Relaxed structures: CuGa3As2Se2

Hydrostatic pressure was applied to CuGa3As2Se2. The atoms and the lattice relaxed at each pressure.

CuGa3As2Se2 (P-4m2), relaxed in HSE06 (our DFT code):
{"group": "P-4m2", "cell": {"a": 3.99, "c": 11.343}, "sites": [["As", "2g", 0, 0.5, 0.3742], ["Cu", "1a", 0, 0, 0], ["Ga", "1d", 0, 0, 0.5], ["Ga", "2f", 0.5, 0.5, 0.2494], ["Se", "2g", 0, 0.5, 0.8773]]}

CuGa3As2Se2 (P-4m2), relaxed in rev-vdW-DF2 (VASP):
{"group": "P-4m2", "cell": {"a": 4.018, "c": 11.328}, "sites": [["As", "2g", 0, 0.5, 0.3731], ["Cu", "1a", 0, 0, 0], ["Ga", "1d", 0, 0, 0.5], ["Ga", "2f", 0.5, 0.5, 0.2476], ["Se", "2g", 0, 0.5, 0.8819]]}

CuGa3As2Se2 (P-4m2), relaxed in OFR2 (VASP):
{"group": "P-4m2", "cell": {"a": 3.959, "c": 11.189}, "sites": [["As", "2g", 0, 0.5, 0.3733], ["Cu", "1a", 0, 0, 0], ["Ga", "1d", 0, 0, 0.5], ["Ga", "2f", 0.5, 0.5, 0.2478], ["Se", "2g", 0, 0.5, 0.8814]]}

CuGa3As2Se2 (P-4m2), relaxed in SCAN0 (VASP):
{"group": "P-4m2", "cell": {"a": 3.949, "c": 11.27}, "sites": [["As", "2g", 0, 0.5, 0.3745], ["Cu", "1a", 0, 0, 0], ["Ga", "1d", 0, 0, 0.5], ["Ga", "2f", 0.5, 0.5, 0.2499], ["Se", "2g", 0, 0.5, 0.8769]]}

CuGa3As2Se2 (P-4m2), relaxed in LDA (CP2K):
{"group": "P-4m2", "cell": {"a": 3.949, "c": 11.138}, "sites": [["As", "2g", 0, 0.5, 0.373], ["Cu", "1a", 0, 0, 0], ["Ga", "1d", 0, 0, 0.5], ["Ga", "2f", 0.5, 0.5, 0.2471], ["Se", "2g", 0, 0.5, 0.8828]]}

CuGa3As2Se2 (P-4m2), at 1.5 GPa, relaxed in HSE06 (our DFT code):
{"group": "P-4m2", "cell": {"a": 3.963, "c": 11.259}, "sites": [["As", "2g", 0, 0.5, 0.3741], ["Cu", "1a", 0, 0, 0], ["Ga", "1d", 0, 0, 0.5], ["Ga", "2f", 0.5, 0.5, 0.2491], ["Se", "2g", 0, 0.5, 0.8779]]}

CuGa3As2Se2 (P-4m2), at 1.5 GPa, relaxed in PBEsol (our DFT code):
{"group": "P-4m2", "cell": {"a": 3.948, "c": 11.115}, "sites": [["As", "2g", 0, 0.5, 0.3728], ["Cu", "1a", 0, 0, 0], ["Ga", "1d", 0, 0, 0.5], ["Ga", "2f", 0.5, 0.5, 0.2468], ["Se", "2g", 0, 0.5, 0.8831]]}

CuGa3As2Se2 (P-4m2), at 1.5 GPa, relaxed in r2SCAN (our DFT code):
{"group": "P-4m2", "cell": {"a": 3.953, "c": 11.187}, "sites": [["As", "2g", 0, 0.5, 0.3735], ["Cu", "1a", 0, 0, 0], ["Ga", "1d", 0, 0, 0.5], ["Ga", "2f", 0.5, 0.5, 0.2482], ["Se", "2g", 0, 0.5, 0.8804]]}

CuGa3As2Se2 (P-4m2), at 1.5 GPa, relaxed in OFR2 (VASP):
{"group": "P-4m2", "cell": {"a": 3.933, "c": 11.118}, "sites": [["As", "2g", 0, 0.5, 0.3732], ["Cu", "1a", 0, 0, 0], ["Ga", "1d", 0, 0, 0.5], ["Ga", "2f", 0.5, 0.5, 0.2477], ["Se", "2g", 0, 0.5, 0.8816]]}

CuGa3As2Se2 (P-4m2), at 1.5 GPa, relaxed in SCAN0 (VASP):
{"group": "P-4m2", "cell": {"a": 3.919, "c": 11.212}, "sites": [["As", "2g", 0, 0.5, 0.3741], ["Cu", "1a", 0, 0, 0], ["Ga", "1d", 0, 0, 0.5], ["Ga", "2f", 0.5, 0.5, 0.2492], ["Se", "2g", 0, 0.5, 0.8777]]}

CuGa3As2Se2 (P-4m2), at 1.5 GPa, relaxed in LDA (CP2K):
{"group": "P-4m2", "cell": {"a": 3.924, "c": 11.066}, "sites": [["As", "2g", 0, 0.5, 0.373], ["Cu", "1a", 0, 0, 0], ["Ga", "1d", 0, 0, 0.5], ["Ga", "2f", 0.5, 0.5, 0.247], ["Se", "2g", 0, 0.5, 0.8829]]}

CuGa3As2Se2 (P-4m2), at 3 GPa, relaxed in HSE06 (our DFT code):
{"group": "P-4m2", "cell": {"a": 3.939, "c": 11.183}, "sites": [["As", "2g", 0, 0.5, 0.3739], ["Cu", "1a", 0, 0, 0], ["Ga", "1d", 0, 0, 0.5], ["Ga", "2f", 0.5, 0.5, 0.2488], ["Se", "2g", 0, 0.5, 0.8784]]}

CuGa3As2Se2 (P-4m2), at 3 GPa, relaxed in PBEsol (our DFT code):
{"group": "P-4m2", "cell": {"a": 3.922, "c": 11.043}, "sites": [["As", "2g", 0, 0.5, 0.3728], ["Cu", "1a", 0, 0, 0], ["Ga", "1d", 0, 0, 0.5], ["Ga", "2f", 0.5, 0.5, 0.2468], ["Se", "2g", 0, 0.5, 0.8831]]}

CuGa3As2Se2 (P-4m2), at 3 GPa, relaxed in r2SCAN (our DFT code):
{"group": "P-4m2", "cell": {"a": 3.929, "c": 11.116}, "sites": [["As", "2g", 0, 0.5, 0.3734], ["Cu", "1a", 0, 0, 0], ["Ga", "1d", 0, 0, 0.5], ["Ga", "2f", 0.5, 0.5, 0.248], ["Se", "2g", 0, 0.5, 0.8807]]}

CuGa3As2Se2 (P-4m2), at 3 GPa, relaxed in OFR2 (VASP):
{"group": "P-4m2", "cell": {"a": 3.911, "c": 11.051}, "sites": [["As", "2g", 0, 0.5, 0.3732], ["Cu", "1a", 0, 0, 0], ["Ga", "1d", 0, 0, 0.5], ["Ga", "2f", 0.5, 0.5, 0.2476], ["Se", "2g", 0, 0.5, 0.8817]]}

CuGa3As2Se2 (P-4m2), at 3 GPa, relaxed in SCAN0 (VASP):
{"group": "P-4m2", "cell": {"a": 3.896, "c": 11.155}, "sites": [["As", "2g", 0, 0.5, 0.374], ["Cu", "1a", 0, 0, 0], ["Ga", "1d", 0, 0, 0.5], ["Ga", "2f", 0.5, 0.5, 0.2489], ["Se", "2g", 0, 0.5, 0.8782]]}

CuGa3As2Se2 (P-4m2), at 3 GPa, relaxed in LDA (CP2K):
{"group": "P-4m2", "cell": {"a": 3.899, "c": 10.998}, "sites": [["As", "2g", 0, 0.5, 0.373], ["Cu", "1a", 0, 0, 0], ["Ga", "1d", 0, 0, 0.5], ["Ga", "2f", 0.5, 0.5, 0.2471], ["Se", "2g", 0, 0.5, 0.8829]]}

CuGa3As2Se2 (P-4m2), at 4.5 GPa, relaxed in HSE06 (our DFT code):
{"group": "P-4m2", "cell": {"a": 3.916, "c": 11.114}, "sites": [["As", "2g", 0, 0.5, 0.3738], ["Cu", "1a", 0, 0, 0], ["Ga", "1d", 0, 0, 0.5], ["Ga", "2f", 0.5, 0.5, 0.2485], ["Se", "2g", 0, 0.5, 0.8788]]}

CuGa3As2Se2 (P-4m2), at 4.5 GPa, relaxed in PBEsol (our DFT code):
{"group": "P-4m2", "cell": {"a": 3.9, "c": 10.979}, "sites": [["As", "2g", 0, 0.5, 0.3728], ["Cu", "1a", 0, 0, 0], ["Ga", "1d", 0, 0, 0.5], ["Ga", "2f", 0.5, 0.5, 0.2467], ["Se", "2g", 0, 0.5, 0.8832]]}

CuGa3As2Se2 (P-4m2), at 4.5 GPa, relaxed in r2SCAN (our DFT code):
{"group": "P-4m2", "cell": {"a": 3.908, "c": 11.05}, "sites": [["As", "2g", 0, 0.5, 0.3734], ["Cu", "1a", 0, 0, 0], ["Ga", "1d", 0, 0, 0.5], ["Ga", "2f", 0.5, 0.5, 0.2479], ["Se", "2g", 0, 0.5, 0.8809]]}

CuGa3As2Se2 (P-4m2), at 4.5 GPa, relaxed in rev-vdW-DF2 (VASP):
{"group": "P-4m2", "cell": {"a": 3.935, "c": 11.088}, "sites": [["As", "2g", 0, 0.5, 0.3731], ["Cu", "1a", 0, 0, 0], ["Ga", "1d", 0, 0, 0.5], ["Ga", "2f", 0.5, 0.5, 0.2473], ["Se", "2g", 0, 0.5, 0.8822]]}

CuGa3As2Se2 (P-4m2), at 4.5 GPa, relaxed in OFR2 (VASP):
{"group": "P-4m2", "cell": {"a": 3.89, "c": 10.987}, "sites": [["As", "2g", 0, 0.5, 0.3732], ["Cu", "1a", 0, 0, 0], ["Ga", "1d", 0, 0, 0.5], ["Ga", "2f", 0.5, 0.5, 0.2475], ["Se", "2g", 0, 0.5, 0.8818]]}

CuGa3As2Se2 (P-4m2), at 4.5 GPa, relaxed in SCAN0 (VASP):
{"group": "P-4m2", "cell": {"a": 3.878, "c": 11.077}, "sites": [["As", "2g", 0, 0.5, 0.3739], ["Cu", "1a", 0, 0, 0], ["Ga", "1d", 0, 0, 0.5], ["Ga", "2f", 0.5, 0.5, 0.2487], ["Se", "2g", 0, 0.5, 0.8786]]}

CuGa3As2Se2 (P-4m2), at 4.5 GPa, relaxed in LDA (CP2K):
{"group": "P-4m2", "cell": {"a": 3.877, "c": 10.937}, "sites": [["As", "2g", 0, 0.5, 0.373], ["Cu", "1a", 0, 0, 0], ["Ga", "1d", 0, 0, 0.5], ["Ga", "2f", 0.5, 0.5, 0.247], ["Se", "2g", 0, 0.5, 0.8829]]}
